Relaxed structures: C2/m Nb2Se(100) on Pnma LaInO3(100)

3 cells of Nb2Se(100) on 2 of LaInO3(100), with [011] along [01-1]; the film is strained by +1.1% and −2.7% in the plane and +0.5% along its normal. The learned potential PET-MAD placed the film on the substrate, for up to three pairs of terminations. DFT then relaxed up to 6 Å on each side of the interface, with the rest of the substrate held and the rest of the film rigid, and the same atoms of each slab alone.

The interface (28 In, 28 La, 48 Nb, 84 O and 24 Se atoms), relaxed in r2SCAN+rVV10:
212
Lattice="5.7234 8.2268 0 -5.7234 8.2268 0 0 0 48" pbc="T T F"
O -1.945 3.973 7.273
O -1.944 8.369 7.274
O 3.78 8.369 7.274
O -1.945 12.199 7.273
O 0.653 2.057 7.867
La -2.712 6.172 7.933
La 3.011 6.172 7.933
O 0.653 10.284 7.867
In -0.087 4.004 8.214
In -0.085 8.337 8.215
In 5.638 8.337 8.215
In -0.087 12.231 8.214
O -0.41 6.168 8.308
La -2.792 10.286 8.338
La 2.931 10.286 8.338
O -0.41 14.395 8.308
O 1.694 4.598 9.281
O -4.031 7.744 9.281
O 1.693 7.744 9.281
O 1.694 12.825 9.281
O -1.068 3.676 10.064
O -1.064 8.655 10.068
O 4.659 8.655 10.068
O -1.068 11.902 10.064
La 0.122 6.171 10.761
O -3.508 10.283 10.8
O 2.215 10.283 10.8
La 0.122 14.398 10.761
In 2.839 4.093 11.1
In -2.885 8.248 11.099
In 2.839 8.248 11.099
In 2.838 12.319 11.1
O -2.259 6.17 11.27
O 3.464 6.17 11.27
La -0.087 2.055 11.475
La -0.087 10.282 11.475
O 1.121 4.61 12.3
O -4.603 7.731 12.3
O 1.121 7.731 12.3
O 1.121 12.836 12.3
O -1.741 3.617 12.912
O -1.741 8.723 12.912
O 3.982 8.723 12.912
O -1.741 11.844 12.912
O 0.654 2.057 13.821
La -2.951 6.17 13.773
La 2.772 6.17 13.773
O 0.654 10.284 13.821
In 0 0 14.091
In 0 4.113 14.091
In 0 8.227 14.091
In 0 12.34 14.091
O -0.654 6.17 14.362
La -2.772 10.284 14.409
La 2.951 10.283 14.409
O -0.654 14.397 14.362
O 1.741 4.61 15.271
O -3.982 7.731 15.271
O 1.741 7.731 15.271
O 1.741 12.836 15.271
O -1.121 3.617 15.883
O -1.121 8.723 15.883
O 4.603 8.723 15.883
O -1.121 11.844 15.883
La 0.089 6.17 16.743
La 0.089 14.397 16.743
O -3.516 10.283 16.791
O 2.208 10.284 16.791
In -2.862 4.113 17.062
In 2.862 4.113 17.062
In -2.862 8.227 17.062
In 2.862 8.227 17.062
O -2.208 6.17 17.332
O 3.516 6.17 17.332
La -0.089 2.057 17.38
La -0.089 10.284 17.38
O 1.121 4.61 18.241
O -4.603 7.731 18.241
O 1.121 7.731 18.241
O 1.121 12.836 18.241
O -1.741 3.617 18.853
O -1.741 8.723 18.853
O 3.982 8.723 18.853
O -1.741 11.844 18.853
La -2.951 6.17 19.714
La 2.772 6.17 19.714
O 0.654 2.057 19.761
O 0.654 10.284 19.761
In 0 0 20.032
In 0 4.113 20.032
In 0 8.227 20.032
In 0 12.34 20.032
O -0.654 6.17 20.302
O -0.654 14.397 20.302
La -2.772 10.284 20.35
La 2.951 10.283 20.35
O 1.741 4.61 21.211
O -3.982 7.731 21.211
O 1.741 7.731 21.211
O 1.741 12.836 21.211
O -1.095 3.622 21.825
O 4.566 8.722 21.824
O -1.119 8.77 21.796
O -1.159 11.841 21.77
La 0.111 6.204 22.727
La 0.084 14.385 22.673
O 2.291 10.267 22.813
In 2.861 4.142 22.939
O -3.53 10.317 22.904
In -2.831 4.146 22.966
In -2.811 8.211 22.983
In 2.804 8.22 23.039
O 3.467 6.193 23.16
La -0.169 2.015 23.332
O -2.174 6.182 23.323
La -0.041 10.416 23.4
O 1.105 12.776 23.987
O -4.636 7.878 24.104
O 1.106 7.637 24.303
O 1.2 4.604 24.364
O -1.6 8.833 24.659
O -1.646 12.029 24.706
O -1.725 3.597 24.765
O 3.931 8.578 24.919
La -3.385 6.018 25.599
La 3.091 6.077 25.552
La -2.961 10.378 25.72
O 0.385 2.116 25.833
O 0.601 10.149 25.755
In -0.117 4.279 26.013
In -5.654 8.245 26.003
In -0.126 8.137 26.15
O -0.294 14.431 26.081
La 2.799 10.363 26.203
O -1.128 6.144 26.461
In -0.208 12.159 26.663
O 1.873 12.362 26.746
O -3.561 8.286 26.783
O 1.766 7.073 27.144
O 2.349 4.374 27.642
Nb -1.042 6.154 28.548
Nb 0.852 3.287 28.615
Nb -3.014 8.797 28.676
Se 0.045 0.784 28.795
Se -1.752 3.58 28.825
Nb 1.756 6.103 28.869
Se -3.66 6.225 28.877
Nb -2.073 11.591 28.962
Nb -0.283 8.801 29.201
Se 2.36 8.638 29.642
Se -1.387 14.105 29.624
Se 0.49 11.303 29.66
Nb 0.56 15.502 30.73
Nb 4.348 10.013 30.752
Nb 2.44 12.754 30.762
Nb -0.368 4.529 31.034
Nb -2.295 7.272 31.107
Nb -4.199 10.042 31.078
Nb 2.412 4.507 31.3
Nb 0.501 7.24 31.315
Nb -1.415 9.993 31.345
Nb 3.384 7.274 31.666
Nb 1.509 10.023 31.732
Nb -0.422 12.766 31.67
Se 5.364 8.678 32.744
Se 3.474 11.435 32.762
Se 1.539 14.161 32.768
Nb 0.288 2.925 33.508
Nb -1.619 5.667 33.508
Nb 1.222 5.753 33.533
Nb -3.527 8.41 33.508
Nb -0.686 8.495 33.533
Nb -2.594 11.237 33.533
Se 3.834 5.543 33.682
Se 1.926 8.285 33.682
Se 0.019 11.027 33.682
Se -1.12 1.933 35.75
Se -3.028 4.675 35.75
Se -4.936 7.417 35.75
Nb -0.418 4.465 35.907
Nb 2.428 4.553 35.935
Nb -2.326 7.208 35.907
Nb 0.52 7.295 35.935
Nb -4.234 9.95 35.907
Nb -1.387 10.038 35.935
Se 3.075 7.027 36.721
Se 1.167 9.769 36.721
Se -0.741 12.512 36.721
Nb 5.018 8.417 37.76
Nb 3.11 11.159 37.76
Nb 1.203 13.901 37.76
Nb 0.289 2.955 38.054
Nb -1.619 5.697 38.054
Nb -3.527 8.439 38.054
Nb 1.229 5.717 38.347
Nb -0.679 8.459 38.347
Nb -2.586 11.201 38.347
Nb 2.203 8.453 38.75
Nb 0.295 11.195 38.75
Nb -1.613 13.938 38.75
Se 4.133 9.852 39.87
Se 2.225 12.594 39.87
Se 0.317 15.336 39.87
Nb -0.888 4.177 40.23
Nb -2.796 6.919 40.23
Nb -4.704 9.661 40.23
Nb 1.853 4.095 40.563
Nb -0.055 6.837 40.563
Nb -1.963 9.579 40.563
Se 2.571 6.651 40.737
Se 0.663 9.393 40.737
Se -1.244 12.136 40.737

The strained slab of C2/m Nb2Se(100) alone (48 Nb and 24 Se atoms), relaxed in r2SCAN+rVV10:
72
Lattice="5.7234 8.2268 0 -5.7234 8.2268 0 0 0 25.6" pbc="T T F"
Se 0.082 0.849 6.784
Se -1.826 3.592 6.784
Se -3.734 6.334 6.784
Nb 0.791 3.403 6.969
Nb -1.117 6.145 6.968
Nb -3.025 8.887 6.969
Nb 1.616 6.044 7.262
Nb -0.292 8.786 7.262
Nb -2.2 11.528 7.262
Se 2.334 8.611 7.649
Se 0.427 11.353 7.649
Se -1.481 14.095 7.649
Nb 4.264 10.009 8.778
Nb 2.356 12.752 8.778
Nb 0.448 15.494 8.778
Nb -0.454 4.549 9.162
Nb -2.361 7.291 9.162
Nb -4.269 10.034 9.162
Nb 2.365 4.544 9.429
Nb 0.457 7.287 9.429
Nb -1.451 10.029 9.429
Nb 3.375 7.321 9.734
Nb 1.468 10.063 9.734
Nb -0.44 12.805 9.734
Se 5.325 8.715 10.796
Se 3.418 11.457 10.796
Se 1.51 14.2 10.796
Nb 0.255 2.961 11.589
Nb -1.653 5.703 11.589
Nb 1.189 5.788 11.614
Nb -3.561 8.445 11.589
Nb -0.719 8.531 11.614
Nb -2.627 11.273 11.614
Se 3.801 5.578 11.763
Se 1.893 8.321 11.763
Se -0.015 11.063 11.763
Se -1.154 1.969 13.831
Se -3.061 4.711 13.831
Se -4.969 7.453 13.831
Nb -0.452 4.501 13.988
Nb 2.395 4.589 14.017
Nb -2.359 7.244 13.988
Nb 0.487 7.331 14.017
Nb -4.267 9.986 13.988
Nb -1.421 10.074 14.017
Se 3.042 7.063 14.802
Se 1.134 9.805 14.802
Se -0.774 12.547 14.802
Nb 4.985 8.453 15.841
Nb 3.077 11.195 15.841
Nb 1.169 13.937 15.841
Nb 0.256 2.99 16.136
Nb -1.652 5.733 16.136
Nb -3.56 8.475 16.136
Nb 1.196 5.753 16.428
Nb -0.712 8.495 16.428
Nb -2.62 11.237 16.428
Nb 2.169 8.489 16.831
Nb 0.262 11.231 16.831
Nb -1.646 13.974 16.831
Se 4.1 9.888 17.951
Se 2.192 12.63 17.951
Se 0.284 15.372 17.951
Nb 0.986 1.47 18.311
Nb -0.921 4.212 18.311
Nb -2.829 6.955 18.311
Nb 1.82 4.13 18.644
Nb -0.088 6.872 18.644
Nb -1.996 9.615 18.644
Se 2.538 6.687 18.818
Se 0.63 9.429 18.818
Se -1.278 12.171 18.818
